Relaxed structures: Fddd TiGe2(010) on P-3m1 CaMg2As2(0001)

3 cells of TiGe2(010) on 4 of CaMg2As2(0001), with [301] along [11-20]; the film is strained by −0.2% and −0.8% in the plane and +0.5% along its normal. The learned potential PET-MAD placed the film on the substrate, for up to three pairs of terminations. DFT then relaxed up to 6 Å on each side of the interface, with the rest of the substrate held and the rest of the film rigid, and the same atoms of each slab alone.

The interface (24 As, 12 Ca, 36 Ge, 24 Mg and 18 Ti atoms), relaxed in r2SCAN+rVV10:
114
Lattice="8.6709 0 0 -4.3354 7.5092 0 0 0 46.08" pbc="T T F"
Mg 2.165 1.256 6.507
Mg 6.5 1.256 6.507
Mg -0.003 5.011 6.507
Mg 4.333 5.011 6.507
As -0.002 2.506 7.126
As 4.334 2.506 7.126
As -2.17 6.261 7.126
As 2.166 6.261 7.126
Ca 0.004 0.004 8.96
Ca 4.339 0.004 8.96
Ca -2.164 3.759 8.96
Ca 2.171 3.759 8.96
As 2.168 1.251 10.708
As 6.503 1.251 10.708
As 0 5.006 10.708
As 4.336 5.006 10.708
Mg 0 2.503 11.526
Mg 4.335 2.503 11.526
Mg -2.168 6.258 11.526
Mg 2.168 6.258 11.526
Mg 2.168 1.252 13.428
Mg 6.503 1.252 13.428
Mg 0 5.006 13.428
Mg 4.335 5.006 13.428
As 0 2.503 14.247
As 4.335 2.503 14.247
As -2.168 6.258 14.247
As 2.168 6.258 14.247
Ca 0 0 16.027
Ca 4.335 0 16.027
Ca -2.168 3.755 16.027
Ca 2.168 3.755 16.027
As 2.168 1.252 17.807
As 6.503 1.252 17.807
As 0 5.006 17.807
As 4.335 5.006 17.807
Mg 0 2.503 18.626
Mg 4.335 2.503 18.626
Mg -2.168 6.258 18.626
Mg 2.168 6.258 18.626
Mg 2.168 1.252 20.528
Mg 6.503 1.252 20.528
Mg 0 5.006 20.528
Mg 4.335 5.006 20.528
As 0.012 2.496 21.338
As 4.314 2.518 21.337
As -2.192 6.264 21.336
As 2.182 6.245 21.359
Ca 6.473 3.76 23.047
Ca 0.028 0.029 23.146
Ca 4.28 0.018 23.059
Ca 2.159 3.705 23.163
As 6.483 1.296 24.595
As -0.068 4.986 24.621
As 2.198 1.189 25.159
As 4.208 5.094 25.275
Mg -0.1 2.549 25.491
Mg 1.918 6.391 25.514
Mg 4.493 2.206 25.948
Mg -1.99 6.173 25.891
Ge 4.837 4.378 27.599
Ge 0.628 7.19 27.735
Ge 0.503 2.148 27.982
Ti 2.725 0.871 28.278
Ti -1.675 3.335 28.481
Ti 2.751 5.857 28.457
Ge -1.661 5.869 28.797
Ge 2.732 3.348 28.893
Ge 7.031 0.842 28.992
Ge 0.523 4.604 29.568
Ge -3.777 7.136 29.614
Ge 4.868 2.103 29.715
Ti 4.871 4.629 30.458
Ti 0.549 7.106 30.496
Ti 0.518 2.105 30.605
Ge 2.704 0.846 31.126
Ge -1.65 3.379 31.203
Ge 2.707 5.857 31.195
Ge 7.023 0.859 31.894
Ge 2.706 3.347 31.885
Ge -1.631 5.874 31.913
Ti 0.537 4.611 32.502
Ti -3.807 7.114 32.523
Ti 4.864 2.114 32.575
Ge 0.532 2.109 33.333
Ge 4.868 4.612 33.333
Ge 0.532 7.115 33.333
Ge 2.701 0.857 34.071
Ge -1.635 3.36 34.071
Ge 2.701 5.863 34.071
Ti 7.034 0.859 34.801
Ti 2.699 3.362 34.801
Ti -1.637 5.865 34.801
Ge 4.868 2.112 35.522
Ge 0.532 4.615 35.522
Ge -3.803 7.119 35.522
Ge 0.532 2.114 36.179
Ge 4.867 4.617 36.179
Ge 0.532 7.12 36.179
Ti 2.699 0.861 36.85
Ti -1.636 3.364 36.85
Ti 2.699 5.867 36.85
Ge 7.033 0.86 37.791
Ge 2.698 3.364 37.791
Ge -1.638 5.867 37.791
Ge 4.863 2.106 38.414
Ge 0.528 4.609 38.414
Ge -3.808 7.112 38.414
Ti 0.538 2.104 38.909
Ti 4.874 4.607 38.909
Ti 0.538 7.111 38.909
Ge 2.699 0.836 39.636
Ge -1.636 3.339 39.636
Ge 2.699 5.842 39.636

The strained slab of Fddd TiGe2(010) alone (36 Ge and 18 Ti atoms), relaxed in r2SCAN+rVV10:
54
Lattice="8.6709 0 0 -4.3354 7.5092 0 0 0 25.6" pbc="T T F"
Ge 0.501 2.085 6.81
Ge 4.836 4.586 6.809
Ge 0.501 7.091 6.81
Ti 2.672 0.845 7.552
Ti -1.663 3.348 7.552
Ti 2.672 5.851 7.552
Ge 6.997 0.845 7.961
Ge 2.661 3.348 7.962
Ge -1.675 5.851 7.96
Ge 4.833 2.1 8.682
Ge 0.496 4.604 8.681
Ge -3.838 7.107 8.682
Ti 0.504 2.1 9.633
Ti 4.839 4.603 9.632
Ti 0.504 7.106 9.632
Ge 2.671 0.846 10.285
Ge -1.665 3.349 10.285
Ge 2.67 5.852 10.285
Ge 7.005 0.847 10.974
Ge 2.67 3.35 10.974
Ge -1.665 5.853 10.975
Ti 4.837 2.097 11.621
Ti 0.502 4.6 11.62
Ti -3.834 7.103 11.621
Ge 0.504 2.095 12.432
Ge 4.84 4.598 12.432
Ge 0.504 7.101 12.432
Ge 2.673 0.843 13.171
Ge -1.663 3.346 13.171
Ge 2.673 5.849 13.171
Ti 7.006 0.845 13.9
Ti 2.671 3.348 13.9
Ti -1.665 5.851 13.9
Ge 4.84 2.098 14.621
Ge 0.505 4.601 14.621
Ge -3.831 7.104 14.621
Ge 0.504 2.099 15.278
Ge 4.84 4.602 15.278
Ge 0.504 7.105 15.278
Ti 2.671 0.847 15.95
Ti -1.664 3.35 15.95
Ti 2.671 5.853 15.95
Ge 7.005 0.846 16.891
Ge 2.67 3.349 16.891
Ge -1.666 5.852 16.891
Ge 4.835 2.091 17.513
Ge 0.5 4.594 17.513
Ge -3.836 7.097 17.513
Ti 0.511 2.09 18.008
Ti 4.846 4.593 18.008
Ti 0.511 7.096 18.008
Ge 2.672 0.822 18.735
Ge -1.664 3.325 18.735
Ge 2.672 5.828 18.735
